Relaxed structures: Fm-3m Pd(100) on Fd-3m SrPd2(100)

4 cells of Pd(100) on 1 of SrPd2(100), with [01-1] along [011]; the film is strained by +0.5% and +0.5% in the plane and −0.7% along its normal. The learned potential PET-MAD placed the film on the substrate, for up to three pairs of terminations. DFT then relaxed up to 6 Å on each side of the interface, with the rest of the substrate held and the rest of the film rigid, and the same atoms of each slab alone.

The interface (Pd36Sr6), relaxed in r2SCAN+rVV10:
42
Lattice="5.5391 0 0 0 5.5391 0 0 0 35.84" pbc="T T F"
Sr 5.537 0.005 6.861
Pd 1.424 2.771 7.955
Pd 4.11 2.77 7.959
Sr 2.768 0.003 9.003
Pd 0.001 1.378 9.845
Pd 0.002 4.167 9.842
Sr 2.769 2.772 10.887
Pd 1.384 0.002 11.829
Pd 4.156 0.003 11.83
Sr 0 2.771 12.842
Pd 2.772 1.377 13.762
Pd 2.772 4.165 13.762
Sr 0.005 0.001 14.77
Pd 1.411 2.77 15.674
Pd 4.137 2.771 15.675
Sr 2.776 0.002 16.93
Pd 0.006 1.377 17.526
Pd 0.006 4.161 17.526
Pd 1.437 2.768 19.371
Pd 4.116 2.768 19.371
Pd 1.383 5.538 19.479
Pd 4.169 5.537 19.479
Pd 0.007 1.408 21.374
Pd 2.777 1.396 21.359
Pd 0.007 4.128 21.374
Pd 2.777 4.139 21.36
Pd 1.396 2.768 23.3
Pd 4.158 2.767 23.3
Pd 1.393 5.537 23.282
Pd 4.161 5.537 23.282
Pd 0.007 1.383 25.206
Pd 2.777 1.383 25.206
Pd 0.007 4.152 25.206
Pd 2.777 4.152 25.206
Pd 1.392 2.767 27.121
Pd 4.161 2.767 27.121
Pd 1.392 5.536 27.121
Pd 4.161 5.536 27.121
Pd 0.008 1.383 29.025
Pd 2.777 1.383 29.025
Pd 0.008 4.152 29.025
Pd 2.777 4.152 29.025

The strained slab of Fm-3m Pd(100) alone (Pd24), relaxed in r2SCAN+rVV10:
24
Lattice="5.5391 0 0 0 5.5391 0 0 0 23.04" pbc="T T F"
Pd 4.164 0.001 6.744
Pd 1.397 2.768 6.744
Pd 4.165 2.77 6.744
Pd 1.394 5.538 6.744
Pd 0.008 1.383 8.647
Pd 2.778 1.382 8.649
Pd 0.009 4.152 8.646
Pd 2.778 4.152 8.649
Pd 1.393 2.766 10.564
Pd 4.163 2.767 10.564
Pd 1.391 5.536 10.563
Pd 4.162 5.536 10.563
Pd 0.008 1.38 12.478
Pd 2.777 1.38 12.478
Pd 0.008 4.15 12.478
Pd 2.777 4.15 12.478
Pd 1.392 2.764 14.393
Pd 4.162 2.764 14.393
Pd 1.392 5.534 14.393
Pd 4.162 5.534 14.393
Pd 0.008 1.38 16.296
Pd 2.778 1.38 16.296
Pd 0.008 4.15 16.296
Pd 2.778 4.15 16.296

The interface (Pd36Sr6), relaxed in r2SCAN+rVV10:
42
Lattice="5.5391 0 0 0 5.5391 0 0 0 34.56" pbc="T T F"
Pd 1.396 2.767 6.514
Pd 4.146 2.767 6.518
Sr 2.775 0.001 6.86
Pd 0.003 1.371 8.362
Pd 0.003 4.17 8.361
Sr 2.769 2.772 9.21
Pd 1.405 0.001 10.226
Pd 4.138 0.001 10.226
Sr 0 2.77 11.184
Pd 2.77 1.399 12.162
Pd 2.77 4.19 12.202
Sr 0.001 5.535 13.173
Pd 1.345 2.771 14.062
Pd 4.194 2.771 14.063
Sr 2.77 0.168 15.138
Pd 5.538 4.142 16.12
Pd -0.001 1.342 16.261
Sr 2.768 3.025 16.593
Pd 1.37 5.232 18.287
Pd 4.167 5.232 18.287
Pd 1.29 2.37 18.637
Pd 4.247 2.369 18.637
Pd 2.768 0.972 20.416
Pd 2.768 3.828 20.374
Pd 5.538 0.949 20.502
Pd 5.538 3.84 20.454
Pd 1.393 2.402 22.356
Pd 4.143 2.402 22.356
Pd 1.396 5.161 22.383
Pd 4.14 5.161 22.382
Pd 2.768 1.012 24.284
Pd 5.537 1.012 24.284
Pd 2.768 3.781 24.284
Pd 5.537 3.781 24.284
Pd 1.383 2.396 26.199
Pd 4.152 2.396 26.199
Pd 1.383 5.165 26.199
Pd 4.152 5.165 26.199
Pd 2.768 1.012 28.103
Pd 5.538 1.012 28.103
Pd 2.768 3.781 28.103
Pd 5.538 3.781 28.103

The interface (Pd36Sr6), relaxed in r2SCAN+rVV10:
42
Lattice="5.5391 0 0 0 5.5391 0 0 0 35.84" pbc="T T F"
Pd 1.433 2.768 6.743
Sr 2.761 0 7.126
Pd 5.51 1.389 8.473
Pd 5.514 4.15 8.476
Sr 2.806 2.771 9.368
Pd 4.124 0.001 10.333
Pd 1.385 0.001 10.355
Sr 0.012 2.77 11.316
Pd 2.77 1.385 12.297
Pd 2.77 4.154 12.297
Sr 0.022 5.538 13.275
Pd 1.415 2.768 14.246
Pd 4.171 2.767 14.204
Sr 2.822 5.535 15.224
Pd 5.532 1.403 16.143
Pd 5.531 4.128 16.144
Sr 2.916 2.763 17.284
Pd 1.394 5.533 17.823
Pd 5.304 1.406 19.423
Pd 5.304 4.117 19.422
Pd 2.607 1.36 19.704
Pd 2.606 4.162 19.704
Pd 1.15 2.761 21.497
Pd 3.997 2.761 21.517
Pd 1.151 5.53 21.518
Pd 4.02 5.53 21.529
Pd 2.584 1.377 23.426
Pd 2.584 4.144 23.426
Pd 5.358 1.379 23.457
Pd 5.358 4.141 23.457
Pd 1.2 2.76 25.358
Pd 3.97 2.76 25.358
Pd 1.2 5.53 25.358
Pd 3.97 5.53 25.358
Pd 2.585 1.375 27.273
Pd 5.354 1.375 27.273
Pd 2.585 4.144 27.273
Pd 5.354 4.144 27.273
Pd 1.201 2.76 29.176
Pd 3.971 2.76 29.176
Pd 1.201 5.53 29.176
Pd 3.971 5.53 29.176
